Relaxed crystal structures

LuBiO2 (R-3m), relaxed in r2SCAN:
{"group": "R-3m", "cell": {"a": 3.426, "c": 20.675}, "sites": [["Lu", "3a", 0, 0, 0], ["Bi", "3b", 0, 0, 0.5], ["O", "6c", 0, 0, 0.3846]]}
